Relaxed structures: I4/mcm W5Si3(101) on Pna21 CdP2(010)

2 cells of W5Si3(101) on 2 of CdP2(010), with [010] along [100]; the film is strained by +3.4% and −4.1% in the plane and +0.8% along its normal. The learned potential PET-MAD placed the film on the substrate, for up to three pairs of terminations. DFT then relaxed up to 6 Å on each side of the interface, with the rest of the substrate held and the rest of the film rigid, and the same atoms of each slab alone.

The interface (28 Cd, 56 P, 36 Si and 60 W atoms), relaxed in r2SCAN+rVV10:
180
Lattice="0 9.9192 0 -10.3401 0 0 0 0 46.08" pbc="T T F"
Cd -5.304 1.208 6.976
Cd -0.134 1.208 6.976
P -7.185 9.587 7.399
P -2.014 9.587 7.399
P -8.476 1.167 8.458
P -3.306 1.167 8.458
P -5.917 8.567 8.857
P -0.747 8.567 8.857
Cd -7.952 3.349 9.624
Cd -2.782 3.349 9.624
P -9.641 9.915 9.901
P -4.471 9.915 9.901
P -9.675 5.179 10.019
P -4.505 5.179 10.019
Cd -7.695 8.373 10.729
Cd -2.525 8.373 10.729
P -5.921 3.811 11.07
P -0.75 3.811 11.07
P -8.575 6.155 11.625
P -3.405 6.155 11.625
Cd -5.185 1.514 11.879
Cd -0.015 1.514 11.879
P -6.998 4.927 12.586
P -1.828 4.927 12.586
P -6.983 9.857 12.8
P -1.813 9.857 12.8
Cd -10.337 6.48 13.485
Cd -5.167 6.48 13.485
P -8.55 1.186 13.708
P -3.38 1.186 13.708
P -5.965 8.733 14.343
P -0.795 8.733 14.343
Cd -7.752 3.439 14.567
Cd -2.582 3.439 14.567
P -9.568 0.062 15.252
P -4.398 0.062 15.252
P -9.568 5.022 15.501
P -4.398 5.022 15.501
Cd -7.752 8.398 16.186
Cd -2.582 8.398 16.186
P -5.965 3.774 16.41
P -0.795 3.774 16.41
P -8.55 6.145 17.045
P -3.38 6.145 17.045
Cd -10.337 1.521 17.268
Cd -5.167 1.521 17.268
P -6.983 4.897 17.953
P -1.813 4.897 17.953
P -6.983 9.857 18.202
P -1.813 9.857 18.202
Cd -10.337 6.48 18.887
Cd -5.167 6.48 18.887
P -8.55 1.186 19.111
P -3.38 1.186 19.111
P -5.965 8.733 19.746
P -0.795 8.733 19.746
Cd -7.752 3.439 19.969
Cd -2.582 3.439 19.969
P -9.524 0.03 20.658
P -4.421 0.083 20.669
P -4.473 4.993 20.929
P -9.477 5.122 20.937
Cd -2.664 8.322 21.465
P -0.736 3.803 21.677
Cd -7.714 8.351 21.654
P -6.007 3.745 21.949
P -3.417 6.121 22.455
Cd -10.126 1.671 22.578
P -8.519 6.11 22.641
Cd -5.016 1.57 22.822
P -1.714 0.076 23.126
P -1.881 4.755 23.247
P -6.96 0.072 23.644
P -7.101 4.658 23.611
P -8.446 1.483 24.452
Cd -4.928 5.997 24.541
Cd -0.151 6.075 24.473
P -3.034 0.955 24.612
P -0.845 8.718 24.635
Cd -2.76 3.5 25.33
Cd -8.28 7.364 25.549
P -9.56 9.861 25.505
P -3.993 9.138 25.572
P -6.148 9.484 25.599
W -1.289 0.442 26.614
W -6.604 5.433 26.75
W -5.237 0.951 27.267
W -0.003 5.82 27.268
Si -4.44 6.441 27.509
Si -9.667 1.684 27.599
Si -6.444 3.082 27.561
W -6.322 8.048 27.587
Si -1.213 8.029 27.624
W -1.107 3.399 27.678
W -4.07 3.915 27.839
W -9.246 9.045 27.835
W -3.586 8.881 28.008
Si -3.013 1.62 28.117
W -8.714 4.026 28.157
Si -8.298 6.588 28.351
W -7.488 0.969 28.669
W -2.32 5.934 28.671
W -1.091 0.458 29.33
W -6.25 5.403 29.337
Si -5.442 9.789 29.588
Si -0.318 4.875 29.74
W -5.026 2.45 29.971
W -2.186 3.199 29.991
W -10.225 7.417 29.974
W -7.345 8.212 29.986
Si -2.234 8.169 30.013
Si -7.384 3.18 30.063
W -9.808 2.417 30.223
W -4.628 7.372 30.193
Si -4.104 4.849 30.402
Si -9.3 9.813 30.432
W -3.396 0.487 30.809
W -8.553 5.432 30.847
W -7.315 0.977 31.501
W -2.148 5.958 31.5
Si -1.386 1.55 31.904
Si -6.541 6.523 31.874
W -0.919 8.948 32.147
W -6.086 3.991 32.159
Si -8.449 3.208 32.254
W -3.277 3.218 32.255
W -8.447 8.178 32.255
Si -3.279 8.167 32.254
W -0.488 3.994 32.369
W -5.658 8.954 32.369
Si -5.205 1.565 32.621
Si -0.035 6.525 32.621
W -9.597 1.005 33.043
W -4.427 5.965 33.043
W -3.212 0.464 33.67
W -8.382 5.424 33.67
Si -2.432 4.866 34.093
Si -7.602 9.825 34.093
W -7.14 2.444 34.37
Si -9.519 3.217 34.447
W -1.97 7.403 34.37
Si -4.348 8.177 34.447
W -4.355 3.198 34.451
W -9.525 8.157 34.451
W -1.554 2.437 34.565
W -6.724 7.397 34.565
Si -6.261 4.89 34.81
Si -1.091 9.85 34.81
W -5.476 0.475 35.247
W -0.306 5.435 35.247
W -9.418 1 35.888
W -4.248 5.959 35.888
Si -3.452 1.549 36.281
Si -8.621 6.509 36.281
W -8.201 4.002 36.506
W -3.031 8.962 36.506
Si -0.276 3.195 36.626
Si -5.446 8.154 36.626
W -5.432 3.28 36.666
W -2.614 3.973 36.724
W -0.262 8.239 36.666
W -7.784 8.932 36.724
Si -7.306 1.53 37.082
Si -2.136 6.489 37.082
W -1.345 1.012 37.528
W -6.516 5.971 37.528
W -5.242 0.414 37.978
W -0.072 5.373 37.978
Si -9.575 0.011 38.528
W -9.164 2.623 38.517
Si -4.405 4.971 38.528
W -3.994 7.582 38.517
W -3.701 2.447 38.733
W -8.871 7.406 38.733
W -6.457 3.196 38.857
Si -1.307 3.28 38.95
Si -6.477 8.24 38.95
W -1.287 8.155 38.857
Si -8.233 4.941 39.167
Si -3.063 9.901 39.167

The strained slab of I4/mcm W5Si3(101) alone (36 Si and 60 W atoms), relaxed in r2SCAN+rVV10:
96
Lattice="0 9.9192 0 -10.3401 0 0 0 0 25.6" pbc="T T F"
W -1.234 0.42 6.651
W -6.404 5.38 6.651
W -5.265 0.751 7.062
W -0.095 5.711 7.062
Si -9.51 1.677 7.189
Si -4.34 6.636 7.189
Si -6.382 2.997 7.252
Si -1.212 7.956 7.252
W -1.079 3.267 7.459
W -6.249 8.227 7.459
W -4.076 4.059 7.697
W -9.246 9.019 7.697
Si -3.083 1.702 7.776
Si -8.253 6.662 7.776
W -8.629 4.057 7.883
W -3.458 9.017 7.883
W -7.475 0.98 8.454
W -2.305 5.94 8.454
W -1.094 0.514 9.11
W -6.264 5.473 9.11
Si -0.287 4.854 9.473
Si -5.457 9.814 9.473
W -5.006 2.439 9.695
W -10.177 7.399 9.695
Si -7.351 3.209 9.827
W -2.166 3.186 9.754
W -7.336 8.145 9.754
Si -2.18 8.169 9.827
W -9.76 2.457 9.991
W -4.59 7.417 9.991
Si -4.107 4.858 10.212
Si -9.277 9.817 10.212
W -3.373 0.48 10.627
W -8.543 5.439 10.627
W -7.289 0.976 11.283
W -2.119 5.935 11.283
Si -1.352 1.551 11.672
Si -6.522 6.511 11.672
W -6.053 3.976 11.937
W -0.883 8.935 11.937
Si -8.426 3.199 12.036
W -3.253 3.21 12.036
W -8.423 8.169 12.036
Si -3.256 8.159 12.036
W -0.464 3.986 12.151
W -5.634 8.945 12.151
Si -5.181 1.557 12.403
Si -0.011 6.516 12.403
W -9.573 0.997 12.825
W -4.403 5.957 12.825
W -3.188 0.456 13.452
W -8.359 5.415 13.452
Si -2.408 4.857 13.875
Si -7.578 9.817 13.875
W -7.116 2.435 14.152
Si -9.495 3.209 14.229
W -4.332 3.189 14.233
W -1.946 7.395 14.152
W -9.502 8.149 14.233
Si -4.325 8.168 14.229
W -1.53 2.429 14.347
W -6.7 7.388 14.347
Si -6.237 4.882 14.592
Si -1.067 9.841 14.592
W -5.452 0.467 15.029
W -0.282 5.426 15.029
W -9.394 0.991 15.669
W -4.224 5.951 15.669
Si -3.428 1.541 16.063
Si -8.598 6.5 16.063
W -8.177 3.994 16.287
W -3.007 8.954 16.287
Si -0.253 3.186 16.407
W -5.409 3.271 16.447
Si -5.423 8.146 16.407
W -0.238 8.231 16.447
W -2.59 3.965 16.505
W -7.76 8.924 16.505
Si -7.282 1.521 16.864
Si -2.112 6.481 16.864
W -1.322 1.003 17.309
W -6.492 5.963 17.309
W -5.218 0.406 17.76
W -0.048 5.365 17.76
Si -9.552 0.003 18.309
W -9.14 2.615 18.299
Si -4.381 4.963 18.309
W -3.97 7.574 18.299
W -3.677 2.438 18.514
W -8.847 7.398 18.514
W -6.434 3.187 18.638
W -1.264 8.147 18.638
Si -1.283 3.272 18.731
Si -6.453 8.232 18.731
Si -8.21 4.933 18.949
Si -3.04 9.892 18.949

The interface (28 Cd, 56 P, 36 Si and 60 W atoms), relaxed in r2SCAN+rVV10:
180
Lattice="0 9.9192 0 -10.3401 0 0 0 0 46.08" pbc="T T F"
Cd -5.304 1.208 7.067
Cd -0.134 1.208 7.067
P -7.185 9.587 7.49
P -2.014 9.587 7.49
P -8.476 1.167 8.549
P -3.306 1.167 8.549
P -5.917 8.567 8.948
P -0.747 8.567 8.948
Cd -7.952 3.349 9.715
Cd -2.782 3.349 9.715
P -9.641 9.915 9.992
P -4.471 9.915 9.992
P -9.675 5.179 10.11
P -4.505 5.179 10.11
Cd -7.695 8.373 10.82
Cd -2.525 8.373 10.82
P -5.921 3.811 11.161
P -0.75 3.811 11.161
P -8.575 6.155 11.716
P -3.405 6.155 11.716
Cd -5.185 1.514 11.97
Cd -0.015 1.514 11.97
P -6.998 4.927 12.677
P -1.828 4.927 12.677
P -6.983 9.857 12.891
P -1.813 9.857 12.891
Cd -10.337 6.48 13.576
Cd -5.167 6.48 13.576
P -8.55 1.186 13.799
P -3.38 1.186 13.799
P -5.965 8.733 14.434
P -0.795 8.733 14.434
Cd -7.752 3.439 14.658
Cd -2.582 3.439 14.658
P -9.568 0.062 15.343
P -4.398 0.062 15.343
P -9.568 5.022 15.592
P -4.398 5.022 15.592
Cd -7.752 8.398 16.277
Cd -2.582 8.398 16.277
P -5.965 3.774 16.5
P -0.795 3.774 16.5
P -8.55 6.145 17.136
P -3.38 6.145 17.136
Cd -10.337 1.521 17.359
Cd -5.167 1.521 17.359
P -6.983 4.897 18.044
P -1.813 4.897 18.044
P -6.983 9.857 18.293
P -1.813 9.857 18.293
Cd -10.337 6.48 18.978
Cd -5.167 6.48 18.978
P -8.55 1.186 19.202
P -3.38 1.186 19.202
P -5.965 8.733 19.837
P -0.795 8.733 19.837
Cd -7.752 3.439 20.06
Cd -2.582 3.439 20.06
P -9.531 0.039 20.772
P -4.385 0.054 20.773
P -9.446 5.115 20.999
P -4.357 5.092 20.956
P -5.825 3.663 21.743
P -0.586 3.656 21.682
Cd -2.545 8.43 21.707
Cd -7.66 8.467 21.777
P -3.213 6.061 22.527
P -8.27 6.079 22.56
Cd -10.13 1.548 22.877
Cd -4.919 1.599 22.893
P -2.041 4.328 23.115
P -7.011 4.437 23.353
P -1.717 0.059 23.704
P -6.926 0.129 23.772
P -3.167 1.265 24.839
P -8.621 0.877 24.945
Cd -9.061 6.07 24.943
Cd -5.272 5.036 25.079
Cd -3.079 6.815 25.103
P -1.003 8.568 25.25
Cd -0.992 4.485 25.281
P -6.125 8.702 25.256
P -4.084 9.215 25.619
P -9.215 8.798 25.887
W -7.382 7.443 26.917
W -2.192 2.469 26.975
W -3.177 4.967 27.343
W -8.23 0.401 27.432
Si -6.47 2.094 27.371
Si -8.401 5.221 27.412
Si -1.461 6.854 27.488
Si -3.13 0.267 27.609
W -0.811 9.36 27.617
W -5.511 9.508 27.672
W -5.962 4.574 27.775
Si -10.241 1.942 27.867
W -0.386 4.506 27.939
Si -5.097 6.976 27.988
W -4.258 2.487 28.451
W -9.506 7.433 28.472
W -8.259 3.147 28.973
W -3.066 8.041 29.125
Si -7.43 8.616 29.303
Si -2.284 3.638 29.494
W -9.342 0.332 29.721
W -4.18 5.287 29.742
Si -4.195 0.307 29.819
W -1.827 1.126 29.75
W -7.022 6.116 29.768
W -6.579 1.07 29.945
Si -9.339 5.293 29.855
W -1.436 6.027 30.019
Si -6.128 3.605 30.223
Si -0.931 8.597 30.222
W -0.163 3.052 30.627
W -5.386 8.04 30.581
W -4.112 2.529 31.291
W -9.283 7.51 31.282
Si -8.471 1.97 31.582
Si -3.351 6.951 31.659
W -8.044 4.478 31.923
W -2.878 9.456 31.928
Si -5.259 0.317 32.017
W -0.059 0.338 32.005
W -5.236 5.286 31.994
Si -0.073 5.272 32.044
W -2.478 4.498 32.148
W -7.653 9.462 32.137
Si -1.994 1.966 32.398
Si -7.164 6.926 32.398
W -6.386 2.526 32.82
W -1.216 7.485 32.82
W -0.001 3.067 33.447
W -5.171 8.027 33.447
Si -4.391 3.625 33.87
Si -9.561 8.585 33.87
W -3.936 1.093 34.123
W -9.106 6.053 34.123
Si -6.317 0.321 34.215
W -1.152 0.312 34.245
W -6.322 5.272 34.245
Si -1.147 5.28 34.215
W -8.698 1.095 34.348
W -3.528 6.054 34.348
Si -8.246 3.614 34.627
Si -3.076 8.574 34.627
W -2.271 3.059 35
W -7.441 8.018 35
W -6.228 2.537 35.633
W -1.058 7.497 35.633
Si -0.253 1.977 36.034
Si -5.423 6.937 36.034
W -10.149 4.526 36.272
W -4.979 9.486 36.272
Si -7.404 0.325 36.387
Si -2.235 5.285 36.387
W -2.211 0.288 36.495
W -7.381 5.247 36.495
W -4.579 4.508 36.56
W -9.749 9.468 36.56
Si -4.076 2.006 36.685
Si -9.246 6.966 36.685
W -8.502 2.496 37.274
W -3.332 7.455 37.274
W -2.06 3.142 37.808
W -7.23 8.102 37.808
W -5.991 1.106 38.263
W -0.821 6.066 38.263
W -0.441 1.05 38.534
Si -6.613 3.629 38.494
W -5.611 6.009 38.534
Si -1.443 8.588 38.494
W -3.328 0.603 38.729
W -8.498 5.563 38.729
Si -8.355 0.378 38.854
Si -10.169 3.635 38.862
Si -3.185 5.338 38.854
Si -4.999 8.595 38.862
W -4.256 3.019 39.106
W -9.426 7.979 39.106

The strained slab of I4/mcm W5Si3(101) alone (36 Si and 60 W atoms), relaxed in r2SCAN+rVV10:
96
Lattice="0 9.9192 0 -10.3401 0 0 0 0 25.6" pbc="T T F"
W -2.008 2.607 6.826
W -7.178 7.566 6.826
Si -3.123 0.325 6.999
Si -6.452 1.978 7.029
Si -8.293 5.285 6.998
Si -1.282 6.938 7.029
W -8.158 0.06 7.121
W -2.987 5.019 7.121
Si -10.009 1.977 7.406
W -5.87 4.578 7.424
Si -4.84 6.936 7.408
W -0.699 9.537 7.423
W -0.273 4.524 7.63
W -5.443 9.484 7.63
W -4.228 2.526 8.113
W -9.398 7.485 8.113
W -8.157 3.169 8.646
W -2.987 8.129 8.646
Si -2.205 3.671 9.197
Si -7.376 8.631 9.197
W -9.236 0.404 9.394
W -1.719 1.183 9.361
W -4.066 5.363 9.395
W -6.889 6.143 9.362
Si -4.058 0.362 9.518
Si -9.228 5.322 9.518
W -6.496 1.12 9.628
W -1.326 6.08 9.629
Si -6.023 3.666 9.878
Si -0.853 8.625 9.878
W -0.084 3.089 10.296
W -5.254 8.048 10.296
W -4.019 2.574 10.935
W -9.189 7.534 10.935
Si -8.396 2.018 11.3
Si -3.226 6.977 11.3
W -7.937 4.529 11.582
W -2.767 9.488 11.583
Si -5.152 0.348 11.696
W -10.311 0.362 11.656
Si -10.322 5.308 11.696
W -5.141 5.322 11.656
W -2.381 4.537 11.818
W -7.551 9.496 11.818
Si -1.894 1.999 12.065
Si -7.064 6.958 12.065
W -6.286 2.558 12.487
W -1.116 7.518 12.487
W -10.241 3.1 13.114
W -5.071 8.059 13.114
Si -4.29 3.658 13.537
Si -9.46 8.617 13.537
W -3.836 1.126 13.791
W -9.006 6.085 13.791
W -1.052 0.345 13.912
Si -6.216 0.353 13.882
W -6.222 5.305 13.912
Si -1.046 5.313 13.882
W -8.598 1.127 14.016
W -3.428 6.087 14.016
Si -8.145 3.647 14.294
Si -2.975 8.606 14.294
W -2.171 3.091 14.667
W -7.341 8.051 14.667
W -6.128 2.57 15.3
W -0.958 7.529 15.3
Si -0.153 2.01 15.701
Si -5.323 6.97 15.701
W -10.049 4.559 15.939
W -4.879 9.518 15.939
Si -7.304 0.358 16.054
Si -2.134 5.317 16.054
W -2.11 0.32 16.162
W -4.478 4.541 16.227
W -7.28 5.28 16.162
W -9.648 9.501 16.227
Si -3.976 2.039 16.352
Si -9.146 6.998 16.352
W -8.401 2.528 16.941
W -3.231 7.488 16.941
W -1.96 3.175 17.475
W -7.13 8.134 17.475
W -5.89 1.139 17.93
W -0.72 6.098 17.93
W -0.34 1.082 18.201
Si -6.513 3.661 18.161
W -5.51 6.042 18.201
Si -1.342 8.621 18.161
W -3.228 0.636 18.396
W -8.398 5.596 18.396
Si -8.255 0.411 18.521
Si -10.069 3.668 18.529
Si -3.085 5.371 18.521
Si -4.899 8.628 18.529
W -4.155 3.052 18.773
W -9.326 8.011 18.773

The interface (28 Cd, 56 P, 36 Si and 60 W atoms), relaxed in r2SCAN+rVV10:
180
Lattice="0 9.9192 0 -10.3401 0 0 0 0 46.08" pbc="T T F"
Cd -5.304 1.208 6.873
Cd -0.134 1.208 6.873
P -7.185 9.587 7.296
P -2.014 9.587 7.296
P -8.476 1.167 8.355
P -3.306 1.167 8.355
P -5.917 8.567 8.754
P -0.747 8.567 8.754
Cd -7.952 3.349 9.521
Cd -2.782 3.349 9.521
P -9.641 9.915 9.798
P -4.471 9.915 9.798
P -9.675 5.179 9.916
P -4.505 5.179 9.916
Cd -7.695 8.373 10.627
Cd -2.525 8.373 10.627
P -5.921 3.811 10.967
P -0.75 3.811 10.967
P -8.575 6.155 11.522
P -3.405 6.155 11.522
Cd -5.185 1.514 11.776
Cd -0.015 1.514 11.776
P -6.998 4.927 12.483
P -1.828 4.927 12.483
P -6.983 9.857 12.697
P -1.813 9.857 12.697
Cd -10.337 6.48 13.382
Cd -5.167 6.48 13.382
P -8.55 1.186 13.605
P -3.38 1.186 13.605
P -5.965 8.733 14.241
P -0.795 8.733 14.241
Cd -7.752 3.439 14.464
Cd -2.582 3.439 14.464
P -9.568 0.062 15.149
P -4.398 0.062 15.149
P -9.568 5.022 15.398
P -4.398 5.022 15.398
Cd -7.752 8.398 16.083
Cd -2.582 8.398 16.083
P -5.965 3.774 16.307
P -0.795 3.774 16.307
P -8.55 6.145 16.942
P -3.38 6.145 16.942
Cd -10.337 1.521 17.165
Cd -5.167 1.521 17.165
P -6.983 4.897 17.85
P -1.813 4.897 17.85
P -6.983 9.857 18.099
P -1.813 9.857 18.099
Cd -10.337 6.48 18.784
Cd -5.167 6.48 18.784
P -8.55 1.186 19.008
P -3.38 1.186 19.008
P -5.965 8.733 19.643
P -0.795 8.733 19.643
Cd -7.752 3.439 19.867
Cd -2.582 3.439 19.867
P -4.4 0.026 20.544
P -9.525 0.027 20.561
P -4.318 5.084 20.848
P -9.424 5.166 20.836
Cd -2.662 8.244 21.369
P -5.857 3.724 21.623
P -0.679 3.851 21.578
Cd -7.726 8.402 21.578
Cd -10.237 1.668 22.454
P -8.339 6.074 22.528
P -3.303 6.051 22.544
Cd -5.069 1.535 22.574
P -1.867 0.167 23.016
P -6.954 4.515 23.302
P -1.802 4.559 23.285
P -7.151 0.265 23.465
P -0.692 8.507 23.921
P -3.264 1.158 24.375
Cd -10.086 5.676 24.448
P -8.634 1.379 24.669
Cd -4.863 5.575 24.661
P -4.164 9.322 25.249
P -6.541 9.145 25.27
P -10.119 9.834 25.393
Cd -2.328 7.127 25.454
Cd -7.526 6.698 25.614
Si -4.659 2.857 26.937
W -8.17 9.827 26.973
Si -8.194 4.525 27.124
W -3.033 4.759 27.109
Si -9.869 7.966 27.077
Si -2.923 9.564 27.235
W -5.361 0.387 27.282
W -0.156 5.528 27.312
Si -0.895 3.043 27.481
W -5.639 5.297 27.483
W -0.587 0.514 27.556
Si -5.918 7.854 27.755
W -6.892 2.576 28.116
W -1.723 7.541 28.235
W -2.936 1.931 28.652
W -8.143 6.906 28.668
Si -8.947 1.428 28.879
Si -3.787 6.373 28.935
W -7.062 9.657 29.346
W -9.372 3.917 29.408
W -1.9 4.691 29.363
W -4.171 8.885 29.431
Si -7.045 4.732 29.45
Si -1.853 9.713 29.541
W -4.629 3.914 29.583
W -9.779 8.939 29.589
Si -5.097 1.394 29.805
Si -10.27 6.364 29.843
W -0.632 2.017 30.22
W -5.826 6.918 30.244
W -7.091 2.493 30.889
W -1.911 7.459 30.941
Si -2.704 3.038 31.254
Si -7.872 8.008 31.251
W -8.329 5.515 31.536
W -3.158 0.547 31.58
W -0.82 4.716 31.634
W -5.979 9.668 31.625
Si -5.954 4.709 31.66
Si -0.763 9.695 31.679
W -8.715 0.538 31.763
W -3.563 5.481 31.762
Si -9.209 3.079 32.03
Si -4.041 8.023 32.04
W -4.813 2.512 32.448
W -9.983 7.472 32.448
W -0.858 1.971 33.075
W -6.028 6.93 33.075
Si -6.808 1.413 33.498
Si -1.638 6.372 33.498
W -7.263 3.945 33.752
W -2.093 8.904 33.752
W -10.05 4.719 33.866
Si -4.884 4.725 33.867
Si -10.054 9.685 33.867
W -4.88 9.678 33.866
W -2.505 3.947 33.979
W -7.675 8.907 33.979
Si -2.973 1.41 34.214
Si -8.143 6.37 34.214
W -8.921 1.98 34.618
W -3.751 6.94 34.618
W -4.983 2.499 35.252
W -10.153 7.459 35.252
Si -0.589 3.063 35.667
Si -5.759 8.023 35.667
W -1.041 0.516 35.903
W -6.211 5.475 35.903
Si -3.807 4.708 36.044
Si -8.977 9.668 36.044
W -8.981 4.748 36.125
W -3.811 9.708 36.125
W -6.625 0.497 36.235
W -1.455 5.457 36.235
Si -7.096 3.061 36.373
Si -1.926 8.021 36.373
W -2.707 2.461 36.805
W -7.877 7.42 36.805
W -9.121 1.979 37.41
W -3.951 6.939 37.41
W -5.129 3.842 37.962
W -10.299 8.801 37.962
Si -4.749 1.266 38.054
Si -9.919 6.225 38.054
W -0.562 3.836 38.246
W -5.732 8.796 38.246
W -7.866 4.679 38.382
W -2.696 9.639 38.382
Si -2.859 4.885 38.55
Si -8.029 9.844 38.55
Si -0.753 1.273 38.776
W -6.951 2.219 38.813
Si -5.923 6.233 38.776
W -1.781 7.178 38.813
W -2.86 2.497 39.257
W -8.03 7.456 39.257

The strained slab of I4/mcm W5Si3(101) alone (36 Si and 60 W atoms), relaxed in r2SCAN+rVV10:
96
Lattice="0 9.9192 0 -10.3401 0 0 0 0 25.6" pbc="T T F"
Si -4.678 2.987 6.628
Si -9.848 7.947 6.628
Si -8.099 4.633 6.834
Si -2.928 9.593 6.834
W -2.91 4.77 6.91
W -8.081 9.731 6.91
W -5.29 0.526 7.122
W -0.12 5.486 7.122
Si -0.825 2.962 7.188
Si -5.994 7.921 7.188
W -0.457 0.358 7.276
W -5.628 5.317 7.275
W -6.869 2.553 7.847
W -1.698 7.513 7.847
W -2.939 1.958 8.28
W -8.109 6.918 8.281
Si -8.931 1.444 8.601
Si -3.762 6.404 8.598
W -9.342 3.915 9.091
W -1.869 4.666 9.093
W -4.172 8.875 9.091
W -7.039 9.625 9.093
Si -7.033 4.746 9.174
Si -1.863 9.706 9.174
W -4.608 3.937 9.286
W -9.778 8.896 9.286
Si -5.051 1.407 9.551
Si -10.221 6.367 9.551
W -0.642 1.984 9.892
W -5.812 6.944 9.892
W -7.06 2.485 10.592
W -1.89 7.444 10.592
Si -2.669 3.037 10.976
Si -7.839 7.996 10.977
W -3.137 0.551 11.244
W -8.307 5.511 11.244
W -0.776 4.708 11.346
W -5.946 9.668 11.346
W -8.708 0.518 11.45
Si -5.93 4.722 11.358
W -3.538 5.478 11.45
Si -0.759 9.682 11.358
Si -9.184 3.056 11.724
Si -4.014 8.016 11.723
W -4.792 2.507 12.145
W -9.962 7.466 12.145
W -0.837 1.965 12.772
W -6.007 6.925 12.772
Si -6.787 1.407 13.195
Si -1.617 6.367 13.195
W -7.242 3.939 13.449
W -2.072 8.899 13.449
W -10.029 4.713 13.563
Si -4.863 4.72 13.564
Si -10.033 9.68 13.564
W -4.859 9.673 13.563
W -2.484 3.942 13.676
W -7.654 8.902 13.676
Si -2.951 1.405 13.911
Si -8.122 6.364 13.911
W -8.9 1.975 14.315
W -3.73 6.934 14.315
W -4.962 2.494 14.949
W -10.132 7.454 14.949
Si -0.568 3.058 15.364
Si -5.738 8.018 15.364
W -1.02 0.51 15.6
W -6.19 5.47 15.6
Si -3.786 4.703 15.741
Si -8.956 9.663 15.741
W -8.96 4.743 15.822
W -3.79 9.702 15.822
W -6.604 0.492 15.932
W -1.434 5.451 15.932
Si -7.075 3.056 16.07
Si -1.905 8.015 16.07
W -2.686 2.455 16.503
W -7.856 7.415 16.503
W -9.1 1.974 17.107
W -3.93 6.934 17.107
W -5.108 3.836 17.66
W -10.278 8.796 17.66
Si -4.728 1.26 17.752
Si -9.898 6.22 17.752
W -0.541 3.831 17.944
W -5.711 8.79 17.944
W -7.845 4.674 18.079
W -2.675 9.633 18.079
Si -2.838 4.879 18.247
Si -8.008 9.839 18.247
Si -0.732 1.268 18.474
W -6.93 2.213 18.51
Si -5.902 6.227 18.474
W -1.76 7.173 18.51
W -2.839 2.491 18.955
W -8.009 7.451 18.955
